Relaxed structures from a DFT study of benzotriazole adsorbed on diamond(100)-(2×1), with one H on each dimer atom

They can include metastable forms and reference structures, such as a clean host or a free molecule. Learned potentials proposed many of the starting structures, and made any amorphous part.

A slab (C134H37N3), relaxed in r2SCAN+rVV10 with the first 64 atoms held:
174
Lattice="10.0616 0 0 0 10.0616 0 0 0 29" pbc="T T F"
H 0 0.053 5.001
H 2.515 0.054 5
H 5.031 0.055 5
H 7.546 0.054 5
H 0 2.539 5.028
H 2.516 2.54 5.028
H 5.031 2.541 5.029
H 7.546 2.54 5.028
H 0 5.085 5
H 2.516 5.085 5
H 5.031 5.085 5.001
H 7.546 5.085 5
H 0 7.57 5.028
H 2.517 7.57 5.029
H 5.031 7.57 5.028
H 7.545 7.57 5.029
C 0 0.473 6.012
C 2.515 0.473 6.011
C 5.031 0.474 6.012
C 7.546 0.473 6.011
C 0 2.096 6.029
C 2.515 2.097 6.029
C 5.031 2.097 6.03
C 7.546 2.097 6.029
C 0 5.504 6.012
C 2.515 5.504 6.012
C 5.031 5.504 6.012
C 7.546 5.504 6.012
C 0 7.127 6.03
C 2.516 7.127 6.03
C 5.031 7.127 6.029
C 7.546 7.127 6.03
C 1.258 0.11 6.818
C 3.773 0.11 6.818
C 6.288 0.11 6.818
C 8.804 0.11 6.818
C 1.258 2.446 6.843
C 3.773 2.446 6.844
C 6.289 2.446 6.844
C 8.804 2.446 6.843
C 1.258 5.141 6.818
C 3.773 5.141 6.819
C 6.288 5.141 6.819
C 8.804 5.141 6.818
C 1.258 7.477 6.843
C 3.774 7.477 6.843
C 6.288 7.477 6.843
C 8.804 7.477 6.843
C 1.258 3.808 7.638
C 3.773 3.808 7.638
C 6.289 3.808 7.638
C 8.804 3.808 7.638
C 1.258 8.839 7.638
C 3.773 8.839 7.638
C 6.288 8.839 7.638
C 8.804 8.839 7.638
C 1.258 1.258 7.823
C 3.773 1.258 7.823
C 6.288 1.258 7.823
C 8.804 1.258 7.823
C 1.258 6.289 7.823
C 3.773 6.289 7.824
C 6.288 6.289 7.824
C 8.804 6.289 7.823
C 0 3.809 8.563
C 2.515 3.809 8.563
C 5.031 3.809 8.563
C 7.546 3.809 8.563
C 0 8.839 8.563
C 2.515 8.839 8.563
C 5.03 8.839 8.563
C 7.546 8.839 8.563
C 0 1.261 8.675
C 2.515 1.261 8.675
C 5.03 1.261 8.674
C 7.546 1.261 8.674
C 0 6.292 8.675
C 2.515 6.292 8.675
C 5.031 6.292 8.675
C 7.546 6.292 8.675
C 0 2.556 9.457
C 2.515 2.556 9.457
C 5.03 2.556 9.456
C 7.546 2.556 9.456
C 0 7.587 9.457
C 2.515 7.587 9.457
C 5.031 7.587 9.457
C 7.546 7.587 9.457
C 0 0.008 9.569
C 2.515 0.008 9.569
C 5.031 0.008 9.568
C 7.546 0.008 9.568
C 0 5.039 9.569
C 2.515 5.039 9.569
C 5.031 5.039 9.569
C 7.546 5.039 9.569
C 1.257 2.558 10.309
C 3.772 2.558 10.307
C 6.288 2.558 10.306
C 8.804 2.558 10.308
C 1.258 7.59 10.309
C 3.773 7.589 10.308
C 6.289 7.59 10.308
C 8.804 7.59 10.309
C 1.258 0.009 10.494
C 3.773 0.009 10.493
C 6.288 0.009 10.493
C 8.804 0.008 10.493
C 1.258 5.04 10.495
C 3.773 5.04 10.494
C 6.289 5.04 10.494
C 8.804 5.04 10.495
C 1.257 1.37 11.29
C 3.773 1.371 11.288
C 6.288 1.371 11.286
C 8.804 1.37 11.287
C 1.258 3.707 11.314
C 3.773 3.706 11.312
C 6.288 3.706 11.312
C 8.804 3.706 11.313
C 1.257 6.402 11.29
C 3.773 6.402 11.29
C 6.289 6.402 11.29
C 8.804 6.403 11.29
C 1.257 8.739 11.314
C 3.773 8.738 11.312
C 6.289 8.738 11.312
C 8.803 8.738 11.313
C -0.001 1.719 12.104
C 2.515 1.72 12.102
C 5.031 1.72 12.101
C 7.545 1.718 12.099
C -0.001 3.342 12.119
C 2.516 3.342 12.12
C 5.031 3.342 12.117
C 7.545 3.341 12.117
C 0 6.754 12.103
C 2.515 6.753 12.103
C 5.031 6.754 12.102
C 7.546 6.755 12.103
C -0.001 8.377 12.121
C 2.516 8.377 12.12
C 5.031 8.377 12.118
C 7.546 8.377 12.122
H 2.518 1.278 13.104
H 5.031 1.277 13.101
H 7.546 1.266 13.094
H 10.057 1.276 13.105
H 0.001 3.765 13.131
H 2.518 3.763 13.132
H 5.03 3.761 13.128
H 7.542 3.766 13.129
H -0.001 6.314 13.107
H 2.515 6.312 13.106
H 5.031 6.313 13.106
H 7.546 6.316 13.107
H 2.517 8.798 13.131
H 5.032 8.802 13.126
H 7.549 8.795 13.133
H 10.056 8.797 13.133
N 8.405 0.907 15.585
N 7.716 2.076 15.639
H 8.222 2.944 15.586
N 7.563 9.992 15.599
C 6.29 0.447 15.653
C 3.925 0.614 15.732
C 6.377 1.851 15.673
C 5.248 2.668 15.729
H 5.316 3.749 15.746
H 4.978 8.791 15.678
C 5.047 9.872 15.688
H 2.94 0.163 15.753
C 4.027 2.02 15.751
H 3.118 2.608 15.782

A slab (C134H37N3), relaxed in r2SCAN+rVV10 with the first 64 atoms held:
174
Lattice="10.0616 0 0 0 10.0616 0 0 0 29" pbc="T T F"
H 0 0.053 5.001
H 2.515 0.054 5
H 5.031 0.055 5
H 7.546 0.054 5
H 0 2.539 5.028
H 2.516 2.54 5.028
H 5.031 2.541 5.029
H 7.546 2.54 5.028
H 0 5.085 5
H 2.516 5.085 5
H 5.031 5.085 5.001
H 7.546 5.085 5
H 0 7.57 5.028
H 2.517 7.57 5.029
H 5.031 7.57 5.028
H 7.545 7.57 5.029
C 0 0.473 6.012
C 2.515 0.473 6.011
C 5.031 0.474 6.012
C 7.546 0.473 6.011
C 0 2.096 6.029
C 2.515 2.097 6.029
C 5.031 2.097 6.03
C 7.546 2.097 6.029
C 0 5.504 6.012
C 2.515 5.504 6.012
C 5.031 5.504 6.012
C 7.546 5.504 6.012
C 0 7.127 6.03
C 2.516 7.127 6.03
C 5.031 7.127 6.029
C 7.546 7.127 6.03
C 1.258 0.11 6.818
C 3.773 0.11 6.818
C 6.288 0.11 6.818
C 8.804 0.11 6.818
C 1.258 2.446 6.843
C 3.773 2.446 6.844
C 6.289 2.446 6.844
C 8.804 2.446 6.843
C 1.258 5.141 6.818
C 3.773 5.141 6.819
C 6.288 5.141 6.819
C 8.804 5.141 6.818
C 1.258 7.477 6.843
C 3.774 7.477 6.843
C 6.288 7.477 6.843
C 8.804 7.477 6.843
C 1.258 3.808 7.638
C 3.773 3.808 7.638
C 6.289 3.808 7.638
C 8.804 3.808 7.638
C 1.258 8.839 7.638
C 3.773 8.839 7.638
C 6.288 8.839 7.638
C 8.804 8.839 7.638
C 1.258 1.258 7.823
C 3.773 1.258 7.823
C 6.288 1.258 7.823
C 8.804 1.258 7.823
C 1.258 6.289 7.823
C 3.773 6.289 7.824
C 6.288 6.289 7.824
C 8.804 6.289 7.823
C 0 3.809 8.563
C 2.515 3.809 8.563
C 5.031 3.808 8.563
C 7.546 3.809 8.563
C 0 8.839 8.563
C 2.515 8.839 8.563
C 5.03 8.84 8.563
C 7.546 8.839 8.563
C 0 1.261 8.675
C 2.515 1.261 8.675
C 5.031 1.261 8.675
C 7.546 1.261 8.675
C 0 6.292 8.675
C 2.515 6.292 8.675
C 5.03 6.292 8.675
C 7.546 6.292 8.675
C 0 2.556 9.457
C 2.515 2.556 9.457
C 5.031 2.556 9.457
C 7.546 2.556 9.457
C 0 7.587 9.456
C 2.515 7.587 9.457
C 5.03 7.587 9.456
C 7.546 7.587 9.456
C 0 0.009 9.569
C 2.515 0.009 9.569
C 5.031 0.009 9.569
C 7.546 0.009 9.569
C 0 5.039 9.569
C 2.515 5.039 9.569
C 5.031 5.039 9.568
C 7.546 5.039 9.568
C 1.258 2.559 10.309
C 3.773 2.559 10.309
C 6.288 2.559 10.308
C 8.804 2.558 10.308
C 1.258 7.589 10.309
C 3.773 7.589 10.308
C 6.288 7.589 10.306
C 8.804 7.589 10.307
C 1.258 0.009 10.495
C 3.773 0.009 10.495
C 6.288 0.009 10.494
C 8.804 0.009 10.494
C 1.258 5.04 10.494
C 3.773 5.039 10.494
C 6.289 5.04 10.493
C 8.804 5.04 10.493
C 1.258 1.372 11.29
C 3.773 1.372 11.29
C 6.288 1.371 11.29
C 8.804 1.371 11.29
C 1.258 3.708 11.314
C 3.773 3.707 11.313
C 6.288 3.707 11.313
C 8.804 3.707 11.312
C 1.258 6.401 11.29
C 3.773 6.401 11.287
C 6.289 6.402 11.286
C 8.804 6.402 11.288
C 1.258 8.738 11.314
C 3.773 8.738 11.314
C 6.289 8.737 11.312
C 8.804 8.737 11.312
C 0 1.722 12.103
C 2.516 1.723 12.104
C 5.031 1.723 12.103
C 7.546 1.723 12.102
C 0 3.346 12.12
C 2.516 3.346 12.122
C 5.031 3.346 12.122
C 7.546 3.346 12.118
C 2.516 6.75 12.104
C 5.032 6.749 12.099
C -0.001 6.751 12.103
C 7.545 6.751 12.101
C -0.001 8.374 12.119
C 2.516 8.373 12.119
C 5.032 8.372 12.118
C 7.546 8.373 12.117
H 0 1.281 13.106
H 2.516 1.283 13.107
H 5.031 1.284 13.107
H 7.546 1.281 13.105
H 2.521 3.766 13.133
H 5.027 3.763 13.133
H 7.546 3.77 13.127
H 10.06 3.767 13.131
H 2.519 6.306 13.105
H 5.032 6.297 13.094
H 7.544 6.31 13.102
H 10.059 6.31 13.105
H 2.513 8.797 13.131
H 5.036 8.796 13.129
H 7.548 8.792 13.128
H 10.059 8.795 13.131
N 3.885 5.965 15.538
H 4.045 8.004 15.52
N 4.736 4.996 15.578
N 4.559 7.141 15.591
H 7.332 3.826 15.712
C 7.252 4.905 15.713
C 6.003 5.529 15.65
C 5.9 6.932 15.655
C 7.019 7.762 15.719
H 6.939 8.842 15.719
H 9.353 5.282 15.812
C 8.364 5.722 15.77
C 8.246 7.127 15.771
H 9.15 7.724 15.809

A slab (C134H37N3), relaxed in r2SCAN+rVV10 with the first 64 atoms held:
174
Lattice="10.0616 0 0 0 10.0616 0 0 0 29" pbc="T T F"
H 0 0.053 5.001
H 2.515 0.054 5
H 5.031 0.055 5
H 7.546 0.054 5
H 0 2.539 5.028
H 2.516 2.54 5.028
H 5.031 2.541 5.029
H 7.546 2.54 5.028
H 0 5.085 5
H 2.516 5.085 5
H 5.031 5.085 5.001
H 7.546 5.085 5
H 0 7.57 5.028
H 2.517 7.57 5.029
H 5.031 7.57 5.028
H 7.545 7.57 5.029
C 0 0.473 6.012
C 2.515 0.473 6.011
C 5.031 0.474 6.012
C 7.546 0.473 6.011
C 0 2.096 6.029
C 2.515 2.097 6.029
C 5.031 2.097 6.03
C 7.546 2.097 6.029
C 0 5.504 6.012
C 2.515 5.504 6.012
C 5.031 5.504 6.012
C 7.546 5.504 6.012
C 0 7.127 6.03
C 2.516 7.127 6.03
C 5.031 7.127 6.029
C 7.546 7.127 6.03
C 1.258 0.11 6.818
C 3.773 0.11 6.818
C 6.288 0.11 6.818
C 8.804 0.11 6.818
C 1.258 2.446 6.843
C 3.773 2.446 6.844
C 6.289 2.446 6.844
C 8.804 2.446 6.843
C 1.258 5.141 6.818
C 3.773 5.141 6.819
C 6.288 5.141 6.819
C 8.804 5.141 6.818
C 1.258 7.477 6.843
C 3.774 7.477 6.843
C 6.288 7.477 6.843
C 8.804 7.477 6.843
C 1.258 3.808 7.638
C 3.773 3.808 7.638
C 6.289 3.808 7.638
C 8.804 3.808 7.638
C 1.258 8.839 7.638
C 3.773 8.839 7.638
C 6.288 8.839 7.638
C 8.804 8.839 7.638
C 1.258 1.258 7.823
C 3.773 1.258 7.823
C 6.288 1.258 7.823
C 8.804 1.258 7.823
C 1.258 6.289 7.823
C 3.773 6.289 7.824
C 6.288 6.289 7.824
C 8.804 6.289 7.823
C 0 3.808 8.563
C 2.515 3.809 8.563
C 5.031 3.808 8.563
C 7.546 3.808 8.564
C 0 8.839 8.563
C 2.515 8.839 8.563
C 5.031 8.84 8.563
C 7.546 8.839 8.563
C 0 1.261 8.675
C 2.515 1.261 8.675
C 5.031 1.261 8.675
C 7.546 1.261 8.675
C 0 6.292 8.675
C 2.515 6.292 8.675
C 5.031 6.292 8.675
C 7.546 6.292 8.675
C 0 2.556 9.457
C 2.515 2.556 9.457
C 5.031 2.556 9.457
C 7.546 2.555 9.457
C 0 7.587 9.456
C 2.515 7.587 9.456
C 5.031 7.586 9.456
C 7.546 7.586 9.456
C 0 0.008 9.568
C 2.515 0.009 9.568
C 5.031 0.009 9.568
C 7.546 0.009 9.568
C 0 5.039 9.569
C 2.515 5.039 9.569
C 5.031 5.039 9.569
C 7.546 5.039 9.569
C 1.258 2.558 10.308
C 3.773 2.558 10.308
C 6.288 2.558 10.308
C 8.804 2.558 10.309
C 1.257 7.59 10.307
C 3.773 7.59 10.306
C 6.289 7.59 10.307
C 8.804 7.59 10.308
C 1.258 0.009 10.493
C 3.773 0.009 10.492
C 6.289 0.009 10.493
C 8.804 0.009 10.494
C 1.258 5.04 10.494
C 3.773 5.04 10.494
C 6.288 5.039 10.495
C 8.804 5.04 10.495
C 1.258 1.371 11.288
C 3.774 1.37 11.289
C 6.288 1.371 11.289
C 8.803 1.37 11.29
C 1.258 3.707 11.313
C 3.773 3.706 11.314
C 6.288 3.706 11.314
C 8.804 3.706 11.314
C 1.258 6.403 11.288
C 3.773 6.403 11.288
C 6.288 6.402 11.289
C 8.804 6.402 11.29
C 1.258 8.738 11.312
C 3.773 8.738 11.309
C 6.289 8.739 11.31
C 8.804 8.738 11.313
C 0 1.72 12.102
C 2.515 1.719 12.101
C 5.031 1.719 12.104
C 7.546 1.719 12.104
C 0 3.343 12.12
C 2.515 3.342 12.119
C 5.031 3.342 12.12
C 7.546 3.342 12.12
C 0.001 6.754 12.102
C 2.515 6.755 12.1
C 5.03 6.756 12.101
C 7.546 6.755 12.102
C 0.001 8.377 12.119
C 2.516 8.377 12.117
C 5.03 8.379 12.115
C 7.546 8.378 12.12
H 0.001 1.278 13.104
H 2.515 1.274 13.101
H 5.035 1.28 13.107
H 7.541 1.278 13.107
H 0 3.763 13.131
H 2.515 3.763 13.131
H 5.031 3.76 13.133
H 7.546 3.76 13.133
H 0.002 6.312 13.105
H 2.514 6.315 13.103
H 5.027 6.311 13.104
H 7.548 6.31 13.104
H 0.002 8.797 13.131
H 2.517 8.797 13.127
H 5.029 8.81 13.119
H 7.543 8.8 13.13
H 6.065 7.102 15.531
N 6.271 9.137 15.536
N 5.442 0.062 15.572
N 5.57 7.976 15.599
C 2.929 0.211 15.711
H 2.873 1.292 15.701
H 3.155 6.33 15.741
C 3.098 7.412 15.736
C 4.235 8.216 15.665
C 4.163 9.621 15.651
H 0.97 7.496 15.831
C 1.885 8.074 15.787
C 1.799 9.481 15.776
H 0.82 9.943 15.816

A slab (C134H37N3), relaxed in r2SCAN+rVV10 with the first 64 atoms held:
174
Lattice="10.0616 0 0 0 10.0616 0 0 0 29" pbc="T T F"
H 0 0.053 5.001
H 2.515 0.054 5
H 5.031 0.055 5
H 7.546 0.054 5
H 0 2.539 5.028
H 2.516 2.54 5.028
H 5.031 2.541 5.029
H 7.546 2.54 5.028
H 0 5.085 5
H 2.516 5.085 5
H 5.031 5.085 5.001
H 7.546 5.085 5
H 0 7.57 5.028
H 2.517 7.57 5.029
H 5.031 7.57 5.028
H 7.545 7.57 5.029
C 0 0.473 6.012
C 2.515 0.473 6.011
C 5.031 0.474 6.012
C 7.546 0.473 6.011
C 0 2.096 6.029
C 2.515 2.097 6.029
C 5.031 2.097 6.03
C 7.546 2.097 6.029
C 0 5.504 6.012
C 2.515 5.504 6.012
C 5.031 5.504 6.012
C 7.546 5.504 6.012
C 0 7.127 6.03
C 2.516 7.127 6.03
C 5.031 7.127 6.029
C 7.546 7.127 6.03
C 1.258 0.11 6.818
C 3.773 0.11 6.818
C 6.288 0.11 6.818
C 8.804 0.11 6.818
C 1.258 2.446 6.843
C 3.773 2.446 6.844
C 6.289 2.446 6.844
C 8.804 2.446 6.843
C 1.258 5.141 6.818
C 3.773 5.141 6.819
C 6.288 5.141 6.819
C 8.804 5.141 6.818
C 1.258 7.477 6.843
C 3.774 7.477 6.843
C 6.288 7.477 6.843
C 8.804 7.477 6.843
C 1.258 3.808 7.638
C 3.773 3.808 7.638
C 6.289 3.808 7.638
C 8.804 3.808 7.638
C 1.258 8.839 7.638
C 3.773 8.839 7.638
C 6.288 8.839 7.638
C 8.804 8.839 7.638
C 1.258 1.258 7.823
C 3.773 1.258 7.823
C 6.288 1.258 7.823
C 8.804 1.258 7.823
C 1.258 6.289 7.823
C 3.773 6.289 7.824
C 6.288 6.289 7.824
C 8.804 6.289 7.823
C 0 3.808 8.563
C 2.515 3.808 8.563
C 5.031 3.808 8.563
C 7.546 3.808 8.563
C 0 8.84 8.563
C 2.515 8.839 8.563
C 5.031 8.84 8.563
C 7.546 8.839 8.563
C 0 1.261 8.675
C 2.515 1.261 8.675
C 5.031 1.261 8.675
C 7.546 1.261 8.675
C 0 6.292 8.675
C 2.515 6.292 8.675
C 5.031 6.292 8.675
C 7.546 6.292 8.675
C 0 2.556 9.457
C 2.515 2.556 9.457
C 5.031 2.556 9.457
C 7.546 2.555 9.457
C 0 7.587 9.456
C 2.515 7.587 9.456
C 5.031 7.587 9.456
C 7.546 7.587 9.456
C 0 0.009 9.569
C 2.515 0.009 9.569
C 5.031 0.009 9.569
C 7.546 0.008 9.569
C 0 5.039 9.568
C 2.515 5.039 9.569
C 5.031 5.039 9.569
C 7.546 5.039 9.569
C 1.258 2.558 10.309
C 3.773 2.558 10.309
C 6.288 2.558 10.309
C 8.804 2.558 10.309
C 1.257 7.589 10.307
C 3.773 7.589 10.307
C 6.289 7.589 10.308
C 8.804 7.589 10.308
C 1.258 0.009 10.494
C 3.773 0.009 10.494
C 6.288 0.009 10.494
C 8.804 0.009 10.495
C 1.258 5.04 10.494
C 3.773 5.04 10.494
C 6.289 5.04 10.494
C 8.804 5.04 10.494
C 1.258 1.371 11.29
C 3.772 1.371 11.29
C 6.289 1.371 11.29
C 8.805 1.371 11.29
C 1.258 3.707 11.313
C 3.772 3.707 11.313
C 6.288 3.707 11.314
C 8.805 3.707 11.313
C 1.258 6.403 11.287
C 3.772 6.402 11.288
C 6.289 6.401 11.288
C 8.805 6.402 11.288
C 1.257 8.737 11.311
C 3.772 8.738 11.311
C 6.289 8.738 11.313
C 8.805 8.738 11.313
C 0.001 1.72 12.105
C 2.515 1.721 12.105
C 5.03 1.722 12.102
C 7.547 1.721 12.103
C 0.001 3.344 12.12
C 2.515 3.344 12.12
C 5.03 3.345 12.119
C 7.546 3.344 12.119
C 0 6.752 12.1
C 2.515 6.754 12.102
C 5.03 6.751 12.1
C 7.547 6.752 12.101
C 0.001 8.375 12.121
C 2.515 8.376 12.116
C 5.03 8.374 12.117
C 7.547 8.375 12.119
H 0.004 1.278 13.107
H 2.511 1.28 13.107
H 5.028 1.281 13.106
H 7.549 1.28 13.105
H 0.002 3.765 13.131
H 2.514 3.767 13.131
H 5.029 3.766 13.131
H 7.547 3.764 13.131
H 0.003 6.308 13.1
H 2.514 6.312 13.103
H 5.027 6.308 13.101
H 7.548 6.309 13.104
H 0.005 8.795 13.132
H 2.511 8.805 13.121
H 5.029 8.796 13.128
H 7.55 8.796 13.131
N 3.522 9.116 15.628
N 1.373 9.207 15.597
H 4.443 9.522 15.595
N 2.439 9.932 15.575
H 4.914 6.545 15.748
C 3.832 6.598 15.738
C 0.971 6.721 15.701
H 9.951 6.776 15.684
C 3.148 7.812 15.68
C 1.744 7.883 15.662
H 3.531 4.487 15.815
H 1.084 4.588 15.784
C 1.643 5.516 15.758
C 3.051 5.458 15.776
